Relaxed structures from a DFT study of Mn at the Σ7 (321)[-111] symmetric tilt grain boundary in fcc Rh

They can include metastable forms and reference structures, such as a clean host or a free molecule. Learned potentials proposed many of the starting structures, and made any amorphous part.

A slab (1 Mn and 143 Rh atoms, net moment 5.8 μB), relaxed in r2SCAN with the first 24 atoms held:
144
Lattice="8.7772 -4.1051 0 2.1943 8.2103 0 0 0 36.84" pbc="T T F"
Rh 3.808 -0.15 16.514
Rh 1.614 3.955 16.514
Rh 8.196 3.955 16.514
Rh 6.025 -1.67 17.04
Rh 3.83 2.435 17.04
Rh 10.413 2.435 17.04
Rh 8.342 -2.913 17.57
Rh 6.148 1.192 17.57
Rh 3.953 5.297 17.57
Rh 1.571 -0.426 17.893
Rh 8.153 -0.427 17.893
Rh 5.959 3.678 17.893
Rh 4.862 -0.426 18.942
Rh 2.667 3.678 18.942
Rh 9.25 3.678 18.942
Rh 2.856 1.192 19.265
Rh 9.439 1.192 19.265
Rh 7.245 5.297 19.265
Rh 9.316 -1.67 19.795
Rh 7.122 2.435 19.795
Rh 4.927 6.54 19.795
Rh 0.517 -0.15 20.321
Rh 7.099 -0.15 20.321
Rh 4.905 3.955 20.321
Rh 1.694 0.467 6.492
Rh 8.277 0.467 6.492
Rh 6.083 4.572 6.492
Rh 3.844 -1.025 6.95
Rh 1.65 3.08 6.95
Rh 8.233 3.08 6.95
Rh 6.035 -2.502 7.414
Rh 3.841 1.603 7.414
Rh 1.647 5.708 7.414
Rh 6.04 0.14 7.868
Rh 3.846 4.246 7.868
Rh 10.429 4.245 7.868
Rh 8.212 -1.348 8.344
Rh 6.018 2.757 8.344
Rh 3.823 6.862 8.344
Rh 1.634 1.313 8.91
Rh 8.216 1.313 8.91
Rh 6.022 5.418 8.91
Rh 3.847 -0.137 9.418
Rh 1.653 3.969 9.418
Rh 8.236 3.969 9.418
Rh 6.046 -1.597 9.921
Rh 3.851 2.508 9.921
Rh 10.434 2.508 9.921
Rh 8.236 -3.061 10.416
Rh 6.041 1.044 10.416
Rh 3.847 5.149 10.416
Rh 1.64 -0.428 10.938
Rh 8.223 -0.428 10.938
Rh 6.029 3.678 10.938
Rh 1.641 2.211 11.423
Rh 8.223 2.211 11.424
Rh 6.029 6.316 11.424
Rh 3.841 0.739 11.919
Rh 1.646 4.844 11.919
Rh 8.229 4.844 11.919
Rh 6.027 -0.746 12.453
Rh 3.833 3.36 12.453
Rh 10.416 3.36 12.453
Rh 8.233 -2.212 12.944
Rh 6.039 1.893 12.944
Rh 3.845 5.998 12.944
Rh 1.651 0.436 13.453
Rh 8.234 0.436 13.453
Rh 6.039 4.541 13.453
Rh 3.845 -1.023 13.972
Rh 1.651 3.083 13.972
Rh 8.234 3.082 13.972
Rh 6.037 -2.489 14.482
Rh 3.842 1.617 14.482
Rh 1.648 5.722 14.482
Rh 6.023 0.141 15.004
Rh 3.829 4.246 15.003
Rh 10.412 4.246 15.003
Rh 8.22 -1.332 15.466
Rh 6.026 2.773 15.466
Rh 3.832 6.878 15.466
Rh 1.653 1.333 15.987
Rh 8.236 1.332 15.987
Rh 6.041 5.438 15.987
Rh 7.139 -2.773 20.848
Rh 4.944 1.333 20.847
Rh 2.75 5.438 20.849
Rh 4.929 -1.332 21.368
Rh 2.736 2.774 21.369
Rh 9.318 2.773 21.369
Rh 2.732 0.141 21.832
Rh 9.315 0.14 21.831
Rh 7.12 4.246 21.831
Rh 0.552 1.616 22.354
Rh 7.134 1.618 22.35
Rh 4.942 5.723 22.356
Rh 7.139 -1.023 22.861
Rh 4.943 3.083 22.863
Rh 2.749 7.186 22.868
Rh 4.943 0.438 23.378
Rh 2.749 4.54 23.383
Rh 9.33 4.54 23.381
Rh 4.943 -2.213 23.89
Rh 2.749 1.896 23.889
Rh 9.328 1.892 23.889
Rh 2.742 -0.741 24.385
Rh 9.323 -0.743 24.385
Rh 7.125 3.36 24.381
Rh 0.55 0.742 24.917
Rh 7.131 0.742 24.909
Rh 4.938 4.845 24.919
Rh 7.129 -1.897 25.403
Rh 4.93 2.214 25.415
Rh 2.739 6.322 25.393
Rh 4.937 -0.426 25.892
Rh 2.74 3.681 25.903
Rh 9.324 3.673 25.898
Rh 2.75 1.031 26.41
Rh 9.336 1.045 26.425
Rh 7.141 5.149 26.418
Rh 9.344 -1.589 26.912
Rh 7.148 2.506 26.915
Rh 4.948 6.612 26.919
Rh 0.562 -0.139 27.417
Rh 7.121 -0.144 27.401
Rh 4.941 3.975 27.429
Rh 7.131 -2.792 27.918
Rh 4.923 1.314 27.925
Rh 2.734 5.423 27.94
Rh 4.933 -1.341 28.479
Rh 2.744 2.77 28.491
Rh 9.321 2.756 28.491
Rh 2.75 0.133 28.976
Rh 9.323 0.135 28.959
Rh 7.141 4.253 28.971
Rh 0.561 1.629 29.416
Rh 7.15 1.591 29.42
Rh 4.939 5.696 29.426
Rh 7.135 -1.028 29.882
Rh 4.982 3.069 29.869
Rh 2.755 7.225 29.88
Rh 4.989 0.464 30.339
Rh 9.376 4.581 30.339
Mn 2.764 4.548 30.393

A slab (1 Mn and 143 Rh atoms, net moment 13.4 μB), relaxed in r2SCAN with the first 24 atoms held:
144
Lattice="8.7772 -4.1051 0 2.1943 8.2103 0 0 0 36.84" pbc="T T F"
Rh 3.808 -0.15 16.514
Rh 1.614 3.955 16.514
Rh 8.196 3.955 16.514
Rh 6.025 -1.67 17.04
Rh 3.83 2.435 17.04
Rh 10.413 2.435 17.04
Rh 8.342 -2.913 17.57
Rh 6.148 1.192 17.57
Rh 3.953 5.297 17.57
Rh 1.571 -0.426 17.893
Rh 8.153 -0.427 17.893
Rh 5.959 3.678 17.893
Rh 4.862 -0.426 18.942
Rh 2.667 3.678 18.942
Rh 9.25 3.678 18.942
Rh 2.856 1.192 19.265
Rh 9.439 1.192 19.265
Rh 7.245 5.297 19.265
Rh 9.316 -1.67 19.795
Rh 7.122 2.435 19.795
Rh 4.927 6.54 19.795
Rh 0.517 -0.15 20.321
Rh 7.099 -0.15 20.321
Rh 4.905 3.955 20.321
Rh 1.695 0.467 6.492
Rh 8.278 0.467 6.492
Rh 6.084 4.572 6.492
Rh 3.845 -1.025 6.951
Rh 1.651 3.08 6.951
Rh 8.234 3.08 6.951
Rh 6.036 -2.502 7.414
Rh 3.842 1.603 7.414
Rh 1.648 5.708 7.414
Rh 6.041 0.14 7.868
Rh 3.847 4.245 7.868
Rh 10.43 4.245 7.868
Rh 8.213 -1.348 8.345
Rh 6.019 2.757 8.345
Rh 3.824 6.862 8.345
Rh 1.635 1.313 8.91
Rh 8.217 1.313 8.91
Rh 6.023 5.418 8.91
Rh 3.848 -0.137 9.418
Rh 1.654 3.969 9.418
Rh 8.237 3.968 9.418
Rh 6.046 -1.597 9.921
Rh 3.852 2.508 9.921
Rh 10.435 2.508 9.921
Rh 8.237 -3.061 10.416
Rh 6.042 1.044 10.416
Rh 3.848 5.149 10.416
Rh 1.641 -0.428 10.938
Rh 8.224 -0.428 10.938
Rh 6.03 3.677 10.938
Rh 1.641 2.211 11.424
Rh 8.224 2.211 11.424
Rh 6.03 6.316 11.424
Rh 3.841 0.739 11.919
Rh 1.647 4.844 11.919
Rh 8.23 4.844 11.919
Rh 6.028 -0.746 12.453
Rh 3.834 3.36 12.453
Rh 10.417 3.359 12.453
Rh 8.234 -2.212 12.944
Rh 6.039 1.893 12.944
Rh 3.845 5.998 12.944
Rh 1.651 0.436 13.453
Rh 8.234 0.436 13.453
Rh 6.04 4.541 13.453
Rh 3.846 -1.023 13.972
Rh 1.651 3.083 13.972
Rh 8.234 3.082 13.972
Rh 6.037 -2.489 14.482
Rh 3.843 1.617 14.482
Rh 1.648 5.722 14.482
Rh 6.024 0.14 15.004
Rh 3.829 4.246 15.003
Rh 10.412 4.246 15.004
Rh 8.221 -1.332 15.466
Rh 6.026 2.773 15.466
Rh 3.832 6.878 15.466
Rh 1.653 1.333 15.987
Rh 8.236 1.333 15.987
Rh 6.041 5.438 15.987
Rh 7.138 -2.773 20.847
Rh 4.944 1.334 20.846
Rh 2.75 5.438 20.847
Rh 4.929 -1.333 21.368
Rh 2.735 2.775 21.369
Rh 9.317 2.772 21.369
Rh 2.735 0.144 21.835
Rh 9.316 0.142 21.833
Rh 7.121 4.246 21.831
Rh 0.551 1.617 22.35
Rh 7.134 1.617 22.349
Rh 4.941 5.723 22.355
Rh 7.139 -1.026 22.858
Rh 4.942 3.084 22.863
Rh 2.749 7.19 22.858
Rh 4.949 0.435 23.382
Rh 2.747 4.541 23.384
Rh 9.332 4.538 23.384
Rh 4.943 -2.215 23.893
Rh 2.748 1.885 23.885
Rh 9.331 1.89 23.894
Rh 2.739 -0.748 24.385
Rh 9.322 -0.744 24.381
Rh 7.124 3.356 24.383
Rh 0.551 0.741 24.919
Rh 7.125 0.735 24.908
Rh 4.933 4.844 24.923
Rh 7.131 -1.896 25.41
Rh 4.93 2.214 25.412
Rh 2.737 6.319 25.41
Rh 4.937 -0.424 25.893
Rh 2.738 3.678 25.901
Rh 9.327 3.669 25.899
Rh 2.751 1.042 26.413
Rh 9.334 1.04 26.433
Rh 7.141 5.148 26.42
Rh 9.342 -1.578 26.912
Rh 7.152 2.5 26.91
Rh 4.944 6.61 26.918
Rh 0.562 -0.141 27.425
Rh 7.136 -0.139 27.412
Rh 4.938 3.969 27.42
Rh 7.123 -2.795 27.925
Rh 4.927 1.309 27.918
Mn 2.749 5.428 27.919
Rh 4.922 -1.349 28.484
Rh 2.731 2.758 28.493
Rh 9.308 2.759 28.483
Rh 2.745 0.123 28.963
Rh 9.329 0.142 28.978
Rh 7.134 4.245 28.963
Rh 0.547 1.609 29.413
Rh 7.137 1.599 29.413
Rh 4.938 5.705 29.417
Rh 7.126 -1.027 29.877
Rh 4.937 3.086 29.876
Rh 2.742 7.184 29.871
Rh 4.983 0.467 30.333
Rh 2.77 4.585 30.307
Rh 9.367 4.57 30.331

A slab (1 Mn and 143 Rh atoms, net moment 13.5 μB), relaxed in r2SCAN with the first 24 atoms held:
144
Lattice="8.7772 -4.1051 0 2.1943 8.2103 0 0 0 36.84" pbc="T T F"
Rh 3.808 -0.15 16.514
Rh 1.614 3.955 16.514
Rh 8.196 3.955 16.514
Rh 6.025 -1.67 17.04
Rh 3.83 2.435 17.04
Rh 10.413 2.435 17.04
Rh 8.342 -2.913 17.57
Rh 6.148 1.192 17.57
Rh 3.953 5.297 17.57
Rh 1.571 -0.426 17.893
Rh 8.153 -0.427 17.893
Rh 5.959 3.678 17.893
Rh 4.862 -0.426 18.942
Rh 2.667 3.678 18.942
Rh 9.25 3.678 18.942
Rh 2.856 1.192 19.265
Rh 9.439 1.192 19.265
Rh 7.245 5.297 19.265
Rh 9.316 -1.67 19.795
Rh 7.122 2.435 19.795
Rh 4.927 6.54 19.795
Rh 0.517 -0.15 20.321
Rh 7.099 -0.15 20.321
Rh 4.905 3.955 20.321
Rh 1.696 0.467 6.492
Rh 8.279 0.467 6.492
Rh 6.085 4.572 6.492
Rh 3.846 -1.025 6.951
Rh 1.652 3.08 6.951
Rh 8.235 3.08 6.951
Rh 6.037 -2.503 7.415
Rh 3.843 1.602 7.415
Rh 1.648 5.708 7.415
Rh 6.042 0.14 7.868
Rh 3.847 4.245 7.868
Rh 10.43 4.245 7.868
Rh 8.213 -1.349 8.345
Rh 6.019 2.756 8.345
Rh 3.825 6.862 8.345
Rh 1.635 1.313 8.911
Rh 8.218 1.313 8.911
Rh 6.024 5.418 8.911
Rh 3.849 -0.137 9.418
Rh 1.654 3.968 9.418
Rh 8.237 3.968 9.418
Rh 6.047 -1.598 9.921
Rh 3.853 2.508 9.921
Rh 10.436 2.508 9.921
Rh 8.237 -3.061 10.416
Rh 6.043 1.044 10.416
Rh 3.849 5.149 10.416
Rh 1.642 -0.428 10.938
Rh 8.224 -0.428 10.938
Rh 6.03 3.677 10.938
Rh 1.642 2.211 11.424
Rh 8.225 2.211 11.424
Rh 6.03 6.316 11.424
Rh 3.842 0.739 11.919
Rh 1.647 4.844 11.919
Rh 8.23 4.844 11.919
Rh 6.028 -0.746 12.453
Rh 3.834 3.359 12.453
Rh 10.417 3.359 12.453
Rh 8.234 -2.212 12.944
Rh 6.04 1.893 12.944
Rh 3.846 5.998 12.944
Rh 1.652 0.436 13.453
Rh 8.234 0.436 13.453
Rh 6.04 4.541 13.453
Rh 3.846 -1.023 13.973
Rh 1.652 3.082 13.972
Rh 8.235 3.082 13.972
Rh 6.037 -2.489 14.482
Rh 3.843 1.616 14.482
Rh 1.649 5.721 14.482
Rh 6.024 0.14 15.004
Rh 3.829 4.245 15.004
Rh 10.412 4.245 15.004
Rh 8.221 -1.332 15.466
Rh 6.027 2.773 15.466
Rh 3.832 6.878 15.466
Rh 1.653 1.333 15.987
Rh 8.236 1.332 15.986
Rh 6.041 5.438 15.988
Rh 7.139 -2.77 20.844
Rh 4.943 1.332 20.848
Rh 2.75 5.437 20.848
Rh 4.931 -1.332 21.371
Rh 2.736 2.772 21.369
Rh 9.321 2.777 21.372
Rh 2.732 0.141 21.829
Rh 9.315 0.141 21.833
Rh 7.121 4.247 21.828
Rh 7.137 1.62 22.344
Rh 0.55 1.618 22.354
Rh 4.941 5.719 22.35
Rh 7.136 -1.022 22.864
Rh 4.944 3.08 22.864
Rh 2.752 7.187 22.861
Rh 4.941 0.433 23.386
Rh 2.748 4.539 23.385
Rh 9.331 4.534 23.378
Rh 4.944 -2.211 23.891
Rh 2.75 1.891 23.894
Rh 9.332 1.889 23.895
Rh 2.727 -0.751 24.376
Rh 9.314 -0.746 24.388
Rh 7.127 3.361 24.382
Rh 0.55 0.741 24.918
Rh 7.134 0.741 24.91
Rh 4.942 4.842 24.917
Rh 7.129 -1.895 25.407
Rh 4.941 2.206 25.415
Rh 2.745 6.319 25.409
Rh 4.936 -0.429 25.905
Rh 2.738 3.676 25.899
Rh 9.322 3.675 25.897
Rh 2.762 1.041 26.417
Rh 9.327 1.041 26.425
Rh 7.147 5.165 26.416
Rh 9.332 -1.593 26.915
Rh 7.147 2.51 26.916
Rh 4.95 6.614 26.914
Rh 0.562 -0.14 27.41
Mn 7.132 -0.139 27.418
Rh 4.948 3.968 27.42
Rh 7.123 -2.79 27.924
Rh 4.936 1.31 27.928
Rh 2.73 5.413 27.92
Rh 4.92 -1.344 28.496
Rh 9.308 2.743 28.492
Rh 2.715 2.757 28.493
Rh 2.747 0.143 28.959
Rh 9.324 0.142 28.982
Rh 7.143 4.247 28.958
Rh 0.541 1.602 29.412
Rh 7.139 1.586 29.409
Rh 4.943 5.706 29.421
Rh 7.136 -1.028 29.856
Rh 4.945 3.078 29.882
Rh 2.751 7.182 29.877
Rh 4.99 0.476 30.337
Rh 2.828 4.576 30.332
Rh 9.375 4.555 30.333

A slab (1 Mn and 144 Rh atoms, net moment 5 μB), relaxed in r2SCAN with the first 24 atoms held:
145
Lattice="8.7772 -4.1051 0 2.1943 8.2103 0 0 0 36.84" pbc="T T F"
Rh 3.808 -0.15 16.514
Rh 1.614 3.955 16.514
Rh 8.196 3.955 16.514
Rh 6.025 -1.67 17.04
Rh 3.83 2.435 17.04
Rh 10.413 2.435 17.04
Rh 8.342 -2.913 17.57
Rh 6.148 1.192 17.57
Rh 3.953 5.297 17.57
Rh 1.571 -0.426 17.893
Rh 8.153 -0.427 17.893
Rh 5.959 3.678 17.893
Rh 4.862 -0.426 18.942
Rh 2.667 3.678 18.942
Rh 9.25 3.678 18.942
Rh 2.856 1.192 19.265
Rh 9.439 1.192 19.265
Rh 7.245 5.297 19.265
Rh 9.316 -1.67 19.795
Rh 7.122 2.435 19.795
Rh 4.927 6.54 19.795
Rh 0.517 -0.15 20.321
Rh 7.099 -0.15 20.321
Rh 4.905 3.955 20.321
Mn 3.863 6.007 5.951
Rh 1.68 0.453 6.47
Rh 8.278 0.464 6.49
Rh 6.08 4.569 6.481
Rh 3.849 -1.026 6.925
Rh 1.647 3.08 6.932
Rh 8.246 3.074 6.948
Rh 6.029 -2.499 7.41
Rh 3.831 1.588 7.409
Rh 1.653 5.722 7.358
Rh 6.05 0.148 7.87
Rh 3.846 4.226 7.853
Rh 10.425 4.253 7.86
Rh 8.216 -1.343 8.342
Rh 6.02 2.753 8.333
Rh 3.825 6.89 8.4
Rh 1.634 1.325 8.909
Rh 8.214 1.316 8.92
Rh 6.026 5.415 8.901
Rh 3.849 -0.132 9.419
Rh 1.655 3.974 9.402
Rh 8.234 3.967 9.413
Rh 6.045 -1.596 9.918
Rh 3.85 2.499 9.925
Rh 10.43 2.507 9.915
Rh 8.234 -3.063 10.406
Rh 6.034 1.04 10.423
Rh 3.845 5.143 10.416
Rh 8.222 -0.428 10.935
Rh 6.026 3.675 10.933
Rh 1.64 -0.423 10.95
Rh 1.639 2.211 11.426
Rh 8.221 2.213 11.425
Rh 6.026 6.312 11.415
Rh 3.844 0.734 11.93
Rh 1.646 4.845 11.912
Rh 8.228 4.843 11.918
Rh 6.028 -0.749 12.454
Rh 3.834 3.36 12.454
Rh 10.415 3.363 12.454
Rh 8.232 -2.212 12.943
Rh 6.038 1.893 12.947
Rh 3.845 5.999 12.946
Rh 8.234 0.436 13.45
Rh 1.65 0.439 13.458
Rh 6.039 4.54 13.451
Rh 3.845 -1.024 13.971
Rh 1.65 3.082 13.967
Rh 8.233 3.082 13.972
Rh 6.036 -2.489 14.481
Rh 3.841 1.615 14.482
Rh 1.647 5.72 14.479
Rh 6.023 0.139 15.004
Rh 3.828 4.246 15.002
Rh 10.411 4.245 15.002
Rh 8.221 -1.331 15.466
Rh 6.025 2.773 15.467
Rh 3.831 6.877 15.465
Rh 1.652 1.333 15.988
Rh 8.235 1.333 15.986
Rh 6.041 5.438 15.986
Rh 7.139 -2.773 20.848
Rh 4.944 1.333 20.848
Rh 2.75 5.437 20.848
Rh 4.93 -1.332 21.369
Rh 2.736 2.773 21.369
Rh 9.318 2.773 21.369
Rh 2.733 0.14 21.831
Rh 9.315 0.14 21.831
Rh 7.121 4.246 21.831
Rh 0.552 1.617 22.353
Rh 7.135 1.617 22.353
Rh 4.94 5.722 22.353
Rh 7.138 -1.023 22.863
Rh 4.944 3.082 22.863
Rh 2.749 7.187 22.863
Rh 4.943 0.436 23.382
Rh 2.749 4.541 23.382
Rh 9.332 4.541 23.382
Rh 4.943 -2.212 23.891
Rh 2.749 1.893 23.891
Rh 9.332 1.893 23.891
Rh 2.737 -0.746 24.382
Rh 9.32 -0.746 24.382
Rh 7.126 3.359 24.382
Rh 0.551 0.739 24.916
Rh 7.134 0.738 24.916
Rh 4.939 4.844 24.916
Rh 7.128 -1.894 25.411
Rh 4.934 2.211 25.411
Rh 2.739 6.316 25.411
Rh 4.934 -0.428 25.897
Rh 2.739 3.677 25.897
Rh 9.322 3.677 25.897
Rh 2.752 1.044 26.419
Rh 9.335 1.044 26.419
Rh 7.14 5.149 26.419
Rh 9.339 -1.598 26.914
Rh 7.145 2.508 26.914
Rh 4.95 6.613 26.914
Rh 0.558 -0.137 27.417
Rh 7.141 -0.137 27.417
Rh 4.946 3.968 27.417
Rh 7.122 -2.792 27.924
Rh 4.927 1.313 27.924
Rh 2.733 5.418 27.924
Rh 4.923 -1.349 28.49
Rh 2.728 2.756 28.49
Rh 9.311 2.756 28.49
Rh 2.751 0.14 28.967
Rh 9.334 0.14 28.967
Rh 7.14 4.245 28.967
Rh 0.552 1.602 29.42
Rh 7.135 1.603 29.42
Rh 4.94 5.708 29.42
Rh 7.138 -1.025 29.884
Rh 4.944 3.08 29.884
Rh 2.749 7.185 29.884
Rh 4.988 0.467 30.343
Rh 2.794 4.572 30.343
Rh 9.377 4.572 30.343

A slab (1 Mn and 143 Rh atoms, net moment 4.2 μB), relaxed in r2SCAN with the first 24 atoms held:
144
Lattice="8.7772 -4.1051 0 2.1943 8.2103 0 0 0 36.84" pbc="T T F"
Rh 3.808 -0.15 16.514
Rh 1.614 3.955 16.514
Rh 8.196 3.955 16.514
Rh 6.025 -1.67 17.04
Rh 3.83 2.435 17.04
Rh 10.413 2.435 17.04
Rh 8.342 -2.913 17.57
Rh 6.148 1.192 17.57
Rh 3.953 5.297 17.57
Rh 1.571 -0.426 17.893
Rh 8.153 -0.427 17.893
Rh 5.959 3.678 17.893
Rh 4.862 -0.426 18.942
Rh 2.667 3.678 18.942
Rh 9.25 3.678 18.942
Rh 2.856 1.192 19.265
Rh 9.439 1.192 19.265
Rh 7.245 5.297 19.265
Rh 9.316 -1.67 19.795
Rh 7.122 2.435 19.795
Rh 4.927 6.54 19.795
Rh 0.517 -0.15 20.321
Rh 7.099 -0.15 20.321
Rh 4.905 3.955 20.321
Rh 1.696 0.467 6.492
Rh 8.279 0.467 6.492
Rh 6.085 4.572 6.492
Rh 3.846 -1.025 6.951
Rh 1.652 3.08 6.951
Rh 8.235 3.08 6.951
Rh 6.037 -2.503 7.414
Rh 3.843 1.603 7.414
Rh 1.648 5.708 7.414
Rh 6.042 0.14 7.868
Rh 3.848 4.245 7.868
Rh 10.431 4.245 7.868
Rh 8.214 -1.349 8.344
Rh 6.019 2.757 8.345
Rh 3.825 6.862 8.345
Rh 1.635 1.313 8.91
Rh 8.218 1.313 8.91
Rh 6.024 5.418 8.91
Rh 3.849 -0.137 9.418
Rh 1.654 3.968 9.418
Rh 8.237 3.968 9.418
Rh 6.047 -1.598 9.921
Rh 3.853 2.508 9.921
Rh 10.436 2.508 9.921
Rh 8.237 -3.061 10.416
Rh 6.043 1.044 10.416
Rh 3.849 5.149 10.416
Rh 1.642 -0.428 10.938
Rh 8.225 -0.428 10.938
Rh 6.03 3.677 10.938
Rh 1.642 2.211 11.424
Rh 8.225 2.211 11.424
Rh 6.03 6.316 11.424
Rh 3.842 0.739 11.919
Rh 1.648 4.844 11.919
Rh 8.23 4.844 11.919
Rh 6.029 -0.746 12.453
Rh 3.834 3.359 12.453
Rh 10.417 3.359 12.453
Rh 8.234 -2.212 12.944
Rh 6.04 1.893 12.944
Rh 3.846 5.998 12.944
Rh 1.652 0.436 13.453
Rh 8.234 0.436 13.453
Rh 6.04 4.541 13.453
Rh 3.846 -1.023 13.973
Rh 1.652 3.082 13.972
Rh 8.235 3.082 13.972
Rh 6.037 -2.489 14.482
Rh 3.843 1.616 14.482
Rh 1.649 5.722 14.482
Rh 6.024 0.14 15.004
Rh 3.829 4.245 15.003
Rh 10.412 4.246 15.004
Rh 8.221 -1.332 15.466
Rh 6.027 2.773 15.466
Rh 3.832 6.878 15.466
Rh 1.653 1.333 15.987
Rh 8.236 1.332 15.986
Rh 6.041 5.438 15.987
Rh 7.139 -2.77 20.845
Rh 4.943 1.332 20.848
Rh 2.75 5.437 20.847
Rh 4.931 -1.331 21.371
Rh 2.736 2.772 21.369
Rh 9.321 2.778 21.372
Rh 2.732 0.141 21.829
Rh 9.315 0.141 21.833
Rh 7.121 4.247 21.828
Rh 7.137 1.62 22.343
Rh 0.55 1.618 22.354
Rh 4.941 5.72 22.351
Rh 7.136 -1.022 22.863
Rh 4.944 3.081 22.864
Rh 2.752 7.186 22.862
Rh 4.942 0.434 23.386
Rh 2.748 4.539 23.385
Rh 9.33 4.535 23.378
Rh 4.944 -2.21 23.891
Rh 2.75 1.892 23.894
Rh 9.331 1.889 23.894
Rh 2.728 -0.75 24.375
Rh 9.314 -0.745 24.387
Rh 7.127 3.361 24.382
Rh 0.55 0.741 24.917
Rh 7.133 0.741 24.912
Rh 4.943 4.843 24.916
Rh 7.13 -1.894 25.408
Rh 4.941 2.204 25.416
Rh 2.746 6.322 25.407
Rh 4.937 -0.429 25.903
Rh 2.739 3.676 25.899
Rh 9.322 3.676 25.898
Rh 2.763 1.039 26.419
Rh 9.329 1.042 26.421
Rh 7.146 5.166 26.419
Rh 9.334 -1.594 26.91
Rh 7.146 2.51 26.918
Rh 4.95 6.613 26.916
Rh 0.564 -0.14 27.414
Mn 7.137 -0.138 27.422
Rh 4.945 3.97 27.419
Rh 7.125 -2.792 27.924
Rh 4.937 1.307 27.927
Rh 2.729 5.415 27.922
Rh 4.92 -1.347 28.497
Rh 9.306 2.741 28.491
Rh 2.72 2.761 28.493
Rh 2.748 0.142 28.964
Rh 9.327 0.14 28.965
Rh 7.139 4.246 28.962
Rh 0.541 1.612 29.411
Rh 7.138 1.584 29.408
Rh 4.935 5.701 29.427
Rh 7.137 -1.026 29.855
Rh 4.945 3.076 29.883
Rh 2.746 7.189 29.881
Rh 4.994 0.467 30.333
Rh 2.805 4.575 30.349
Rh 9.377 4.563 30.33
